Relaxed structures: Fm-3m Pd(111) on P63/mmc BaNiO3(10-10)

4 cells of Pd(111) on 1 of BaNiO3(10-10), with [1-21] along [0001]; the film is strained by +1.9% and −0.2% in the plane and −0.6% along its normal. The learned potential PET-MAD placed the film on the substrate, for up to three pairs of terminations. DFT then relaxed up to 6 Å on each side of the interface, with the rest of the substrate held and the rest of the film rigid, and the same atoms of each slab alone.

The interface (Ba10Ni10O30Pd24), relaxed in r2SCAN+rVV10:
74
Lattice="4.7635 0 0 0 5.6156 0 0 0 50.4" pbc="T T F"
O 3.574 0.001 7.328
Ba 3.57 2.812 7.336
O 1.194 1.274 8.057
O 1.194 4.341 8.058
Ni 0.009 0.002 8.739
Ni 2.378 0.001 8.74
O 3.577 1.259 9.471
O 3.576 4.358 9.47
O 1.195 0.002 10.207
Ba 1.188 2.808 10.447
Ba 3.573 0 12.044
O 3.573 2.808 12.223
O 1.191 1.559 12.944
O 1.191 4.057 12.944
Ni 0 2.808 13.665
Ni 2.382 2.808 13.665
O 3.573 1.559 14.386
O 3.573 4.057 14.386
O 1.191 2.808 15.107
Ba 1.191 0 15.286
Ba 3.573 2.808 16.907
O 3.573 0 17.086
O 1.191 1.249 17.807
O 1.191 4.367 17.807
Ni 0 0 18.528
Ni 2.382 0 18.528
O 3.573 1.249 19.249
O 3.573 4.367 19.249
O 1.191 0 19.97
Ba 1.191 2.808 20.149
Ba 3.573 0 21.77
O 3.573 2.808 21.949
O 1.191 1.559 22.67
O 1.191 4.057 22.67
Ni 0 2.808 23.391
Ni 2.382 2.808 23.391
O 3.573 1.559 24.112
O 3.573 4.057 24.112
O 1.191 2.808 24.833
Ba 1.181 0 25.032
Ba 3.56 2.807 26.599
O 3.559 5.615 26.833
O 1.178 1.226 27.53
O 1.178 4.388 27.53
Ni 2.38 5.615 28.299
Ni 4.739 5.615 28.298
O 3.56 1.249 29.022
O 3.56 4.365 29.022
Ba 1.179 2.807 29.555
O 1.176 5.615 29.743
Pd 1.164 0 31.854
Pd 3.556 1.403 31.913
Pd 3.556 4.211 31.912
Pd 1.183 2.807 32.273
Pd 2.773 5.614 34.175
Pd 0.409 1.35 34.264
Pd 2.896 2.807 34.269
Pd 0.409 4.263 34.265
Pd 2.054 1.399 36.442
Pd 2.054 4.213 36.442
Pd 4.448 2.806 36.471
Pd 4.414 5.614 36.455
Pd 3.651 1.402 38.663
Pd 1.27 2.806 38.663
Pd 3.651 4.21 38.663
Pd 1.27 5.614 38.663
Pd 0.486 1.4 40.872
Pd 2.868 2.803 40.872
Pd 0.486 4.207 40.872
Pd 2.868 5.611 40.872
Pd 2.083 1.402 43.108
Pd 4.464 2.806 43.108
Pd 2.083 4.21 43.108
Pd 4.464 5.614 43.108

The strained slab of Fm-3m Pd(111) alone (Pd24), relaxed in r2SCAN+rVV10:
24
Lattice="4.7635 0 0 0 5.6156 0 0 0 25.6" pbc="T T F"
Pd 1.18 0.001 7.253
Pd 3.562 1.405 7.253
Pd 1.181 2.809 7.253
Pd 3.563 4.213 7.253
Pd 0.419 1.404 9.49
Pd 2.802 2.807 9.491
Pd 0.419 4.21 9.49
Pd 2.8 5.615 9.49
Pd 2.041 1.4 11.695
Pd 4.423 2.804 11.696
Pd 2.041 4.208 11.695
Pd 4.422 5.612 11.695
Pd 3.659 1.397 13.903
Pd 1.277 2.801 13.903
Pd 3.659 4.205 13.903
Pd 1.277 5.609 13.903
Pd 0.493 1.395 16.112
Pd 2.875 2.799 16.112
Pd 0.493 4.203 16.112
Pd 2.875 5.607 16.112
Pd 2.09 1.398 18.347
Pd 4.472 2.801 18.347
Pd 2.09 4.205 18.347
Pd 4.472 5.609 18.347
